Relaxed structures from a DFT study of interstitial H near the interface of HfO2/SiO2 on Si0.75Ge0.25(001) strained to Si

They can include metastable forms and reference structures, such as a clean host or a free molecule. Learned potentials proposed many of the starting structures, and made any amorphous part.

A periodic cell (Ge22H5Hf33O130Si100, net moment 1 μB), relaxed in r2SCAN:
290
Lattice="10.8885 0 0 0 10.8885 0 1.0626 -0.3853 38.1647" pbc="T T T"
O 2.843 2.766 0.079
O 8.312 8.136 0.129
Si 4.048 3.863 0.232
Si 9.476 9.272 0.211
Si 1.594 1.75 0.335
Si 1.999 7.06 0.303
Si 4.07 9.39 0.292
Si 7.206 6.982 0.411
Si 7.502 1.804 0.497
Si 9.142 3.573 0.496
Si 0.244 8.139 1.51
Ge 2.826 0.059 1.552
Si 8.514 0.052 1.645
Si 5.676 2.775 1.618
Si 3.07 5.507 1.647
Ge 5.589 8.181 1.641
Ge 8.303 5.392 1.744
Ge 0.068 2.756 1.773
Si 4.293 1.377 2.95
Ge 1.558 4.212 3.008
Si 9.808 6.792 2.974
Si 1.52 9.524 2.981
Ge 7.02 9.615 2.982
Si 6.915 4.092 3.145
Si 4.335 6.807 3.12
Si 9.767 1.294 3.184
Si 5.613 0.043 4.385
Ge 2.931 2.737 4.37
Si 8.346 2.715 4.438
Si 0.202 5.51 4.446
Si 2.913 8.202 4.38
Ge 8.403 8.161 4.362
Si 0.258 -0.044 4.48
Si 5.649 5.473 4.525
Si 1.587 1.367 5.818
Si 6.976 1.369 5.766
Si 4.258 4.105 5.799
Si 9.734 4.098 5.792
Si 7.04 6.831 5.836
Si 1.567 6.856 5.767
Si 9.743 9.522 5.788
Si 4.285 9.551 5.782
Ge 8.357 0.006 7.148
Si 2.966 0.043 7.18
Si 0.209 2.734 7.172
Ge 5.611 2.717 7.158
Ge 2.905 5.484 7.174
Si 8.409 5.474 7.181
Ge 11.07 8.15 7.183
Si 5.657 8.197 7.178
Si 9.737 1.371 8.54
Si 4.293 1.371 8.603
Si 1.542 4.107 8.561
Ge 6.997 4.123 8.552
Si 4.315 6.822 8.558
Si 9.723 6.8 8.609
Si 7.008 9.54 8.572
Ge 1.569 9.57 8.558
Si 5.691 0.026 9.944
Si 11.036 0.006 9.921
Si 2.949 2.797 9.911
Si 8.367 8.191 9.947
Ge 8.354 2.7 9.958
Si 5.627 5.468 9.951
Si 11.092 5.451 9.955
Ge 2.964 8.175 9.969
Si 1.555 1.398 11.143
Si 9.704 4.111 11.289
Si 1.556 6.806 11.338
Si 6.987 6.831 11.282
Si 4.377 9.559 11.303
Si 7 1.341 11.41
Si 4.31 4.116 11.373
Si 9.695 9.551 11.364
Ge 2.964 0.109 12.509
Ge 11.052 2.655 12.545
Si 2.967 5.529 12.704
Ge 8.331 5.475 12.672
Ge 5.68 8.178 12.745
Si 11.097 8.191 12.685
Si 8.349 -0.019 12.797
Si 5.651 2.732 12.766
Ge 1.556 4.067 13.889
Si 1.651 9.603 13.879
Si 4.278 1.336 14.085
Si 9.775 1.316 14.073
Si 9.757 6.816 14.065
Si 7.013 4.089 14.151
Si 4.201 6.938 14.18
Ge 7.018 9.541 14.334
Si 2.632 2.498 15.228
Si 10.916 5.195 15.241
Si 0.546 0.178 15.292
Si 8.726 2.962 15.322
Si 5.738 5.665 15.366
Si 3.256 8.786 15.354
Si 5.038 10.419 15.393
Si 8.35 7.928 15.565
O 1.56 1.379 15.764
O 9.819 4.093 15.839
O 7.028 6.781 15.992
H 0.788 5.831 16.339
O 3.068 3.305 16.578
O 8.155 2.187 16.65
O 11.169 10.234 16.696
H 5.323 -0.044 16.795
O 2.462 8.633 16.825
O 5.169 5.406 16.879
H 6.887 6.847 16.951
O 8.853 8.05 17.138
Si 1.266 9.36 17.665
Si 2.572 3.373 18.114
O 6.437 3.492 18.069
Si 7.844 2.682 18.155
O 1.046 3.964 18.223
O 10.004 5.899 18.166
Si 5.3 4.612 18.284
Si 9.785 7.49 18.372
O 11.206 8.245 18.369
O 9.197 3.456 18.653
O 2.671 1.904 18.753
O 3.802 4.229 18.788
Si 10.48 4.471 18.802
O 1.944 10.263 18.827
O 7.459 1.455 19.108
O 5.963 5.562 19.424
Si 2.049 0.749 19.68
O 8.991 7.738 19.791
O 11.434 1.265 20.046
O 6.654 10.046 20.145
Si 7.521 0.523 20.413
O 10.713 4.715 20.373
O 9.115 0.233 20.615
O 2.909 0.558 21.031
Si 6.385 5.182 20.954
Si 10.377 1.018 21.218
O 7.824 4.519 21.229
Si 9.187 7.986 21.39
Hf 5.984 8.792 21.492
O 5.27 4.156 21.571
O 6.38 6.655 21.651
O 10.362 8.943 21.745
O 7.055 1.2 21.796
O 3.237 5.748 21.817
Hf 9.711 4.451 21.988
O 4.13 8.219 22.022
O 10.019 2.405 22.059
O 9.312 6.569 22.231
O 7.851 8.564 22.223
O 2.849 3.128 22.317
Si 3.879 4.357 22.341
O 1.534 7.682 22.315
O 11.036 0.27 22.498
Si 3.001 7.176 22.526
O 5.365 10.278 22.739
Hf 3.142 1.02 22.94
O 11.285 4.801 23.3
Hf 0.683 9.223 23.288
Hf 7.576 6.629 23.49
O 2.575 9.943 23.45
Hf 6.568 0.842 23.693
O 4.893 1.951 23.742
O 1.586 1.802 23.888
O 3.833 4.593 23.999
O 6.461 5.001 23.967
Hf 10.428 1.529 24.119
O 8.852 4.854 24.105
O 8.4 1.971 24.159
O 3.34 7.201 24.201
O 5.869 7.611 24.18
Hf 1.841 3.816 24.329
Hf 4.424 9.191 24.295
O 11.452 7.817 24.823
Hf 10.423 6.019 24.893
O 8.723 7.441 24.943
O 10.629 10.591 24.894
O 6.216 10.137 25.047
Hf 5.031 5.915 25.135
O 3.712 0.321 25.217
Hf 7.493 3.597 25.166
O 10.994 3.062 25.414
O 1.374 5.468 25.621
O 6.573 1.662 25.701
Hf 4.534 2.187 25.881
O 2.71 3 26.053
O 5.579 4.002 26.078
Hf 2.148 7.304 26.171
O 3.709 8.759 26.194
O 6.692 6.263 26.472
O 3.753 6.011 26.661
O 8.596 9.758 26.679
O 9.784 5.984 26.766
Hf 6.812 -0.257 26.915
Hf 8.292 7.575 26.941
O 1.45 0.764 27.006
O 1.274 9.108 27.028
Hf 10.515 10.409 26.951
O 7.988 3.746 27.057
Hf 3.012 10.461 27.069
O 9.917 1.442 27.189
Hf 0.932 2.704 27.317
O 4.685 0.876 27.51
O 6.488 8.805 27.714
Hf 6.502 4.905 28.044
O 1.938 6.891 28.228
O 9.966 7.933 28.178
O 7.26 1.122 28.345
O 10.382 3.903 28.356
Hf 8.869 2.485 28.535
O 2.236 3.777 28.475
O 4.9 3.655 28.601
Hf 3.373 5.458 28.65
O 8.014 6.163 28.7
Hf 9.947 5.843 28.912
O 5.218 6.376 29
O 2.763 9.71 29.029
O 10.612 10.322 29.032
Hf 0.825 8.499 29.139
Hf 5.592 1.87 29.362
O 0.916 1.856 29.502
Hf 5.759 8.316 29.547
O 7.292 3.461 29.557
O 5.405 10.474 29.816
O 3.722 1.497 30.05
O 11.062 6.924 30.27
O 9.27 1.87 30.427
Hf 2.348 2.957 30.359
O 2.9 5.098 30.535
O 7.374 8.19 30.525
Hf 10.892 0.478 30.744
Hf 3.604 10.352 30.68
O 9.53 4.657 30.89
O 4.396 8.459 31.044
O 0.905 9.349 31.046
O 5.841 2.498 31.392
Hf 7.92 3.234 31.552
O 1.939 0.846 31.756
O 1.045 3.677 31.807
Si 10.566 4.493 32.111
Si 7.702 8.392 32.096
O 3.492 3.368 32.228
O 7.064 4.919 32.227
Hf 11.155 7.858 32.306
O 9.871 0.085 32.433
O 2.384 7.2 32.416
O 9.163 7.83 32.359
O 7.454 9.94 32.465
Hf 2.505 5.172 32.619
Si 4.824 2.59 32.671
O 7.794 1.693 32.78
O 11.225 5.802 32.779
O 6.49 7.579 32.911
O 3.201 9.826 32.854
O 4.254 1.103 33.032
Si 8.397 0.235 33.078
Si 2.739 0.465 33.146
O 4.714 5.931 33.094
Hf 4.044 7.939 33.121
O 9.742 3.576 33.207
Si 6.364 5.926 33.245
O 5.432 3.308 34.004
O 11.185 8.712 34.093
O 1.916 0.771 34.463
O 2.43 5.179 34.578
O 8.251 0.052 34.701
O 7.174 5.827 34.658
Si 9.966 3.423 34.873
O 3.404 7.591 34.973
O 11.495 2.874 35.205
O 8.774 2.494 35.407
O 9.627 4.903 35.411
O 9.247 7.458 35.395
O 3.477 2.533 35.476
Si 5.104 2.787 35.534
Si 10.746 8.126 35.526
Si 1.945 1.953 35.586
Si 8.478 6.048 35.617
Si 2.428 6.429 35.604
Si 7.794 1.226 35.715
O 6.181 1.552 35.663
O 11.808 6.958 35.876
O 5.439 3.78 36.785
O 10.81 9.198 36.775
O 1.85 1.264 37.048
O 2.837 5.858 37.072
O 7.867 5.971 37.119
O 8.119 0.764 37.217
H 5.786 9.579 37.25
H 10.698 3.622 37.34
O 4.019 7.907 37.975

A periodic cell (Ge22H5Hf33O130Si100, charge -1), relaxed in r2SCAN:
290
Lattice="10.8885 0 0 0 10.8885 0 1.0626 -0.3853 38.1647" pbc="T T T"
O 2.844 2.776 0.061
O 8.314 8.145 0.107
Si 4.05 3.873 0.22
Si 9.478 9.281 0.197
Si 1.598 1.759 0.329
Si 2.001 7.071 0.295
Si 4.072 9.399 0.276
Si 7.208 6.992 0.4
Si 7.505 1.813 0.488
Si 9.146 3.582 0.482
Ge 2.832 0.068 1.538
Si 0.246 8.152 1.496
Si 8.518 0.062 1.632
Si 5.679 2.787 1.604
Si 3.074 5.518 1.635
Ge 5.592 8.194 1.627
Ge 8.309 5.403 1.728
Ge 0.072 2.768 1.761
Si 4.298 1.389 2.935
Ge 1.562 4.224 2.996
Si 9.812 6.804 2.96
Si 1.523 9.535 2.967
Ge 7.024 9.628 2.967
Si 6.92 4.105 3.127
Si 4.34 6.818 3.107
Si 9.771 1.305 3.171
Ge 8.407 8.176 4.346
Si 5.618 0.057 4.37
Si 8.349 2.727 4.421
Ge 2.938 2.751 4.356
Si 0.207 5.524 4.431
Si 2.916 8.213 4.366
Si 0.263 -0.032 4.466
Si 5.656 5.484 4.509
Si 1.593 1.382 5.8
Si 6.979 1.384 5.751
Si 4.266 4.119 5.784
Si 9.737 4.111 5.773
Si 7.043 6.846 5.817
Si 1.571 6.869 5.755
Si 9.748 9.534 5.774
Si 4.289 9.563 5.763
Ge 8.361 0.021 7.133
Ge 5.617 2.731 7.148
Si 2.972 0.058 7.162
Si 0.213 2.749 7.152
Ge 2.914 5.498 7.159
Si 8.416 5.494 7.162
Si 5.657 8.208 7.161
Ge 11.077 8.164 7.173
Si 9.742 1.389 8.523
Si 1.55 4.119 8.54
Ge 7.003 4.149 8.531
Ge 1.581 9.584 8.544
Si 4.296 1.38 8.59
Si 4.315 6.841 8.551
Si 9.73 6.812 8.6
Si 7.013 9.549 8.551
Si 5.692 0.025 9.931
Si 11.045 0.019 9.908
Ge 8.367 2.734 9.934
Si 2.95 2.809 9.899
Si 5.635 5.489 9.943
Si 11.114 5.465 9.946
Si 8.363 8.201 9.936
Ge 2.963 8.195 9.973
Si 1.556 1.411 11.139
Si 9.724 4.131 11.278
Si 1.566 6.816 11.347
Si 6.978 6.864 11.286
Si 4.394 9.557 11.317
Si 9.702 9.559 11.345
Si 6.999 1.375 11.358
Si 4.293 4.145 11.352
Ge 2.966 0.117 12.51
Ge 11.065 2.677 12.562
Si 5.656 2.752 12.723
Ge 8.345 5.5 12.659
Si 3.025 5.596 12.734
Si 11.08 8.186 12.7
Si 8.351 0.033 12.751
Ge 5.666 8.156 12.806
Ge 1.584 4.113 13.87
Si 1.679 9.573 13.875
Si 9.777 1.317 14.081
Si 4.294 1.357 14.073
Si 7 4.121 14.084
Si 9.703 6.858 14.107
Si 4.381 6.767 14.325
Ge 7.058 9.606 14.286
Si 2.639 2.529 15.226
Si 10.911 5.211 15.226
Si 0.575 0.163 15.28
Si 8.688 2.991 15.284
Si 3.307 8.695 15.319
Si 5.055 10.417 15.367
Si 8.223 7.959 15.626
O 1.575 1.384 15.72
O 9.848 4.064 15.793
Si 6.212 5.627 15.764
O 6.823 7.168 15.86
H 0.785 5.818 16.338
O 8.038 2.283 16.618
O 3.035 3.31 16.599
H 7.394 5.047 16.579
O 11.219 10.242 16.7
H 5.303 -0.041 16.776
O 2.501 8.629 16.804
O 5.074 5.372 16.948
O 8.907 8.12 17.128
Si 1.305 9.337 17.649
Si 7.766 2.712 18.146
Si 2.526 3.376 18.126
O 0.985 3.932 18.221
O 10.009 5.919 18.152
O 6.291 3.384 18.265
Si 5.226 4.604 18.345
Si 9.792 7.511 18.343
O 11.238 8.237 18.369
O 9.121 3.497 18.643
O 2.632 1.892 18.744
Si 10.427 4.478 18.773
O 1.981 10.229 18.831
O 3.713 4.233 18.857
O 7.556 1.398 19.058
O 5.9 5.543 19.495
Si 2.038 0.725 19.66
O 9.024 7.741 19.795
O 11.408 1.206 20.028
O 6.655 10.04 20.137
Si 7.522 0.52 20.39
O 10.669 4.705 20.356
O 9.094 0.196 20.701
O 2.893 0.561 21.026
Si 6.36 5.142 20.987
Si 10.382 0.989 21.226
O 7.806 4.499 21.285
Si 9.192 7.966 21.388
Hf 5.991 8.755 21.444
O 5.264 4.106 21.627
O 6.357 6.617 21.697
O 7.01 1.226 21.752
O 3.242 5.731 21.835
O 10.345 8.932 21.794
Hf 9.706 4.434 21.977
O 10.037 2.384 22.067
O 4.142 8.204 22.067
O 9.316 6.551 22.242
O 7.837 8.529 22.207
O 2.808 3.125 22.335
O 1.541 7.671 22.322
Si 3.864 4.332 22.36
O 11.081 0.263 22.503
Si 3.003 7.157 22.54
O 5.411 10.229 22.718
Hf 3.107 1.01 22.928
O 11.276 4.791 23.308
Hf 0.691 9.212 23.298
Hf 7.569 6.598 23.486
O 2.588 9.93 23.451
Hf 6.559 0.836 23.645
O 4.869 1.918 23.719
O 1.579 1.792 23.922
O 3.824 4.562 24.021
O 6.454 4.972 23.991
Hf 10.425 1.518 24.114
O 8.394 1.952 24.146
O 8.845 4.84 24.122
O 3.335 7.172 24.215
O 5.872 7.58 24.22
Hf 1.826 3.807 24.339
Hf 4.443 9.163 24.273
O 11.452 7.807 24.831
Hf 10.415 6.011 24.888
O 8.716 7.429 24.944
O 10.621 10.579 24.894
O 6.209 10.134 25.033
Hf 5.026 5.894 25.149
O 3.701 0.313 25.225
Hf 7.492 3.577 25.17
O 10.977 3.05 25.423
O 1.363 5.458 25.631
O 6.56 1.653 25.678
Hf 4.522 2.173 25.856
O 2.7 2.99 26.069
O 5.575 3.984 26.106
Hf 2.147 7.295 26.17
O 3.705 8.75 26.183
O 6.685 6.252 26.491
O 3.746 5.998 26.673
O 8.591 9.746 26.674
O 9.774 5.974 26.766
Hf 6.81 -0.258 26.891
Hf 8.286 7.564 26.934
Hf 10.511 10.394 26.947
O 1.441 0.751 27.012
O 1.273 9.099 27.028
O 7.983 3.734 27.064
Hf 3.013 10.453 27.056
O 9.909 1.425 27.192
Hf 0.928 2.692 27.316
O 4.678 0.884 27.506
O 6.473 8.811 27.706
Hf 6.497 4.894 28.052
O 1.934 6.884 28.232
O 9.964 7.928 28.171
O 7.249 1.117 28.334
O 10.376 3.891 28.358
Hf 8.863 2.473 28.53
O 2.222 3.776 28.481
O 4.887 3.665 28.636
Hf 3.372 5.451 28.656
O 8.013 6.151 28.709
Hf 9.945 5.834 28.902
O 5.214 6.378 29.008
O 2.764 9.698 29.025
O 10.607 10.313 29.033
Hf 0.824 8.491 29.133
Hf 5.582 1.86 29.354
O 0.911 1.848 29.506
Hf 5.752 8.319 29.538
O 7.287 3.446 29.558
O 5.397 10.476 29.82
O 3.712 1.49 30.049
O 11.054 6.918 30.268
O 9.263 1.857 30.427
Hf 2.344 2.952 30.357
O 2.888 5.097 30.542
O 7.371 8.197 30.514
Hf 10.887 0.47 30.74
Hf 3.592 10.347 30.676
O 9.526 4.645 30.888
O 4.393 8.456 31.043
O 0.91 9.342 31.043
O 5.838 2.484 31.391
Hf 7.915 3.223 31.547
O 1.934 0.836 31.757
O 1.041 3.666 31.811
Si 10.562 4.483 32.109
Si 7.698 8.388 32.085
O 3.489 3.361 32.226
O 7.059 4.911 32.218
O 9.158 7.824 32.349
Hf 11.152 7.849 32.295
O 9.868 0.075 32.432
O 2.379 7.193 32.412
O 7.45 9.933 32.465
Hf 2.498 5.164 32.617
Si 4.821 2.582 32.667
O 7.792 1.686 32.78
O 11.22 5.793 32.775
O 6.487 7.572 32.898
O 3.198 9.818 32.855
O 4.25 1.097 33.035
Si 8.395 0.228 33.077
Si 2.736 0.457 33.146
O 4.711 5.925 33.091
Hf 4.041 7.932 33.111
O 9.737 3.569 33.206
Si 6.362 5.919 33.236
O 5.432 3.303 33.996
O 11.183 8.71 34.08
O 1.912 0.766 34.462
O 2.427 5.177 34.577
O 7.175 5.824 34.647
O 8.247 0.048 34.7
Si 9.963 3.42 34.87
O 3.403 7.59 34.966
O 11.492 2.871 35.196
O 8.769 2.492 35.403
O 9.624 4.902 35.405
O 9.247 7.458 35.38
O 3.474 2.533 35.465
Si 5.101 2.787 35.527
Si 10.745 8.128 35.514
Si 1.943 1.951 35.581
Si 8.477 6.049 35.608
Si 2.426 6.43 35.599
Si 7.789 1.224 35.711
O 6.177 1.549 35.657
O 11.805 6.96 35.866
O 5.44 3.787 36.769
O 10.81 9.205 36.757
O 1.851 1.266 37.042
O 2.835 5.863 37.066
O 7.864 5.979 37.107
O 8.117 0.764 37.212
H 5.785 9.585 37.23
H 10.702 3.625 37.323
O 4.022 7.915 37.957

A periodic cell (Ge22H5Hf33O130Si100, charge -1), relaxed in r2SCAN:
290
Lattice="10.8885 0 0 0 10.8885 0 1.0626 -0.3853 38.1647" pbc="T T T"
O 2.822 2.795 0.056
O 8.288 8.165 0.099
Si 4.03 3.889 0.22
Si 9.457 9.297 0.194
Si 1.579 1.775 0.328
Si 1.976 7.085 0.297
Si 4.04 9.416 0.263
Si 7.187 7.009 0.395
Si 7.484 1.831 0.487
Si 9.12 3.602 0.475
Ge 2.807 0.084 1.534
Si 0.219 8.166 1.493
Si 8.495 0.08 1.625
Si 5.655 2.802 1.601
Si 3.051 5.535 1.631
Ge 5.563 8.212 1.609
Ge 8.283 5.42 1.724
Ge 10.934 2.786 1.751
Si 4.268 1.408 2.928
Ge 6.99 9.649 2.949
Ge 1.532 4.245 2.983
Si 9.781 6.824 2.954
Si 1.493 9.554 2.96
Si 6.89 4.125 3.124
Si 4.312 6.841 3.097
Si 9.742 1.326 3.161
Ge 2.903 2.77 4.342
Ge 8.369 8.199 4.328
Si 5.587 0.074 4.358
Si 8.318 2.744 4.412
Si 0.177 5.54 4.419
Si 2.885 8.232 4.355
Si 0.229 -0.011 4.457
Si 5.622 5.508 4.5
Si 6.945 1.401 5.738
Si 1.538 6.888 5.741
Si 1.555 1.406 5.785
Si 4.227 4.14 5.768
Si 9.706 4.131 5.759
Si 7.005 6.879 5.802
Si 4.254 9.585 5.751
Si 9.706 9.555 5.757
Ge 8.32 0.035 7.123
Si 2.931 0.08 7.14
Ge 5.58 2.753 7.126
Si 11.064 2.769 7.145
Ge 2.875 5.515 7.147
Si 8.378 5.522 7.131
Ge 11.033 8.181 7.149
Si 5.619 8.236 7.155
Si 9.698 1.408 8.508
Si 1.508 4.144 8.536
Ge 6.969 4.181 8.493
Si 4.274 6.859 8.534
Ge 1.53 9.607 8.511
Si 4.254 1.405 8.562
Si 9.681 6.835 8.574
Si 6.968 9.577 8.555
Si 10.995 0.027 9.886
Si 5.643 0.076 9.921
Si 2.914 2.826 9.882
Ge 8.315 2.764 9.9
Si 5.61 5.511 9.915
Si 11.047 5.485 9.93
Ge 2.907 8.218 9.935
Si 8.321 8.212 9.926
Si 1.511 1.423 11.103
Si 6.958 1.437 11.343
Si 9.667 4.138 11.268
Si 4.284 4.159 11.322
Si 1.48 6.864 11.311
Si 6.934 6.874 11.282
Si 4.335 9.579 11.268
Si 9.629 9.597 11.329
Ge 2.919 0.134 12.476
Ge 11.014 2.667 12.532
Si 2.931 5.58 12.629
Si 8.209 0.011 12.712
Ge 8.295 5.5 12.674
Si 11.009 8.23 12.7
Si 5.623 2.792 12.763
Ge 5.676 8.272 12.752
Ge 1.602 4.062 13.813
Si 1.607 9.629 13.859
Si 9.693 1.286 13.997
Si 4.275 1.32 14.052
Si 9.702 6.82 14.098
Si 4.158 6.942 14.113
Si 6.967 4.162 14.186
Ge 7.17 9.452 14.354
Si 2.638 2.492 15.194
Si 10.953 5.155 15.159
Si 0.496 0.202 15.279
Si 8.715 2.947 15.282
Si 3.248 8.811 15.307
Si 5.109 10.391 15.299
Si 5.729 5.834 15.424
O 1.502 1.428 15.708
O 9.939 3.961 15.726
O 6.711 7.102 15.816
Si 8.34 7.037 15.986
H 0.782 5.764 16.305
H 8.452 5.627 16.465
O 3.091 3.28 16.552
H 5.261 -0.049 16.719
O 8.198 2.202 16.654
O 11.185 10.286 16.715
O 2.462 8.673 16.791
O 5.132 5.379 16.88
O 8.87 7.907 17.281
Si 1.28 9.388 17.656
Si 2.661 3.333 18.102
O 6.528 3.536 18.107
Si 7.918 2.705 18.155
O 1.141 3.906 18.271
Si 5.357 4.633 18.276
O 10.223 5.891 18.308
O 11.238 8.299 18.419
Si 9.867 7.456 18.471
O 2.768 1.857 18.731
O 9.286 3.455 18.657
O 3.881 4.172 18.797
O 1.983 10.255 18.84
Si 10.596 4.421 18.857
O 7.545 1.48 19.131
O 5.969 5.571 19.462
Si 2.119 0.74 19.672
O 9.083 7.686 19.902
O 0.629 1.296 20.066
O 6.749 10.046 20.164
Si 7.607 0.53 20.417
O 10.801 4.598 20.449
O 9.199 0.232 20.64
O 2.978 0.548 21.031
Si 6.411 5.165 20.966
Si 10.466 1.016 21.232
O 7.86 4.518 21.256
Si 9.231 7.957 21.481
Hf 6.042 8.766 21.46
O 5.308 4.134 21.605
O 6.409 6.626 21.695
O 7.127 1.194 21.809
O 3.27 5.735 21.838
O 10.354 8.96 21.871
Hf 9.738 4.42 22.017
O 10.064 2.374 22.108
O 4.192 8.201 22.073
O 2.866 3.119 22.326
O 9.374 6.544 22.326
O 1.582 7.693 22.318
O 7.866 8.521 22.273
Si 3.908 4.338 22.352
O 11.163 0.276 22.502
Si 3.041 7.164 22.542
O 5.455 10.231 22.736
Hf 3.159 1.017 22.933
O 11.31 4.786 23.336
Hf 0.746 9.225 23.326
Hf 7.59 6.59 23.523
O 2.646 9.935 23.462
Hf 6.609 0.821 23.685
O 4.921 1.913 23.734
O 1.633 1.801 23.933
O 3.862 4.562 24.017
O 6.482 4.959 24.001
Hf 10.472 1.519 24.128
O 8.439 1.945 24.192
O 8.875 4.824 24.154
O 3.364 7.173 24.22
O 5.899 7.568 24.241
Hf 4.48 9.161 24.29
Hf 1.87 3.811 24.355
O 11.489 7.806 24.842
Hf 10.445 6.014 24.9
O 10.665 10.577 24.902
O 8.742 7.424 24.97
O 6.247 10.12 25.057
O 3.741 0.312 25.245
Hf 7.523 3.568 25.194
Hf 5.052 5.882 25.162
O 11.019 3.044 25.436
O 1.393 5.458 25.647
O 6.593 1.641 25.708
Hf 4.554 2.165 25.876
O 2.739 2.995 26.085
O 5.604 3.977 26.119
Hf 2.178 7.293 26.185
O 3.734 8.747 26.197
O 6.715 6.242 26.501
O 3.775 5.993 26.684
O 8.622 9.746 26.691
O 9.808 5.973 26.781
Hf 6.842 -0.263 26.918
O 1.473 0.75 27.02
Hf 8.313 7.56 26.956
O 1.3 9.097 27.041
Hf 10.541 10.395 26.96
O 8.012 3.731 27.085
Hf 3.041 10.45 27.072
O 9.938 1.425 27.205
Hf 0.957 2.689 27.33
O 4.706 0.881 27.528
O 6.502 8.803 27.722
Hf 6.524 4.892 28.067
O 1.966 6.884 28.246
O 9.99 7.926 28.188
O 7.279 1.111 28.359
O 10.405 3.888 28.37
Hf 8.893 2.47 28.548
O 2.249 3.773 28.494
O 4.912 3.664 28.645
Hf 3.398 5.446 28.67
O 8.04 6.148 28.72
Hf 9.972 5.83 28.916
O 5.239 6.374 29.02
O 2.787 9.699 29.039
O 10.632 10.312 29.041
Hf 0.849 8.488 29.146
Hf 5.606 1.86 29.368
O 0.932 1.843 29.513
O 7.31 3.441 29.571
Hf 5.768 8.316 29.551
O 5.421 10.474 29.834
O 3.734 1.491 30.06
O 11.082 6.913 30.279
O 9.289 1.86 30.444
Hf 2.361 2.949 30.369
O 7.388 8.192 30.522
O 2.908 5.095 30.552
Hf 3.616 10.349 30.69
Hf 10.906 0.467 30.753
O 9.541 4.65 30.89
O 4.407 8.455 31.053
O 0.923 9.341 31.054
O 5.851 2.489 31.401
Hf 7.932 3.225 31.56
O 1.95 0.837 31.762
O 1.051 3.666 31.816
Si 10.573 4.486 32.113
Si 7.711 8.382 32.093
O 3.496 3.358 32.236
O 7.067 4.913 32.217
Hf 11.164 7.848 32.305
O 9.881 0.072 32.441
O 2.389 7.194 32.42
O 9.17 7.815 32.355
O 7.465 9.928 32.471
Hf 2.509 5.165 32.626
Si 4.831 2.583 32.674
O 7.801 1.681 32.782
O 11.231 5.792 32.784
O 6.495 7.57 32.902
O 3.211 9.82 32.864
O 4.264 1.096 33.041
Si 8.406 0.225 33.084
O 4.717 5.924 33.093
Hf 4.05 7.932 33.122
Si 2.749 0.458 33.153
O 9.737 3.572 33.203
Si 6.367 5.917 33.237
O 5.438 3.312 34
O 11.186 8.72 34.082
O 1.915 0.768 34.462
O 2.432 5.178 34.584
O 7.176 5.821 34.647
O 8.249 0.049 34.705
Si 9.961 3.424 34.87
O 3.407 7.59 34.972
O 11.491 2.875 35.189
O 8.764 2.497 35.398
O 9.625 4.907 35.401
O 9.245 7.462 35.375
O 3.472 2.538 35.46
Si 5.099 2.794 35.53
Si 10.742 8.136 35.515
Si 1.94 1.957 35.579
Si 8.477 6.054 35.607
Si 2.423 6.433 35.603
Si 7.784 1.229 35.71
O 6.172 1.554 35.655
O 11.803 6.967 35.862
O 5.432 3.796 36.77
O 10.801 9.214 36.754
O 1.839 1.274 37.038
O 2.822 5.865 37.071
O 7.859 5.985 37.102
O 8.105 0.774 37.211
H 5.746 9.603 37.214
H 10.674 3.644 37.315
O 3.984 7.935 37.949
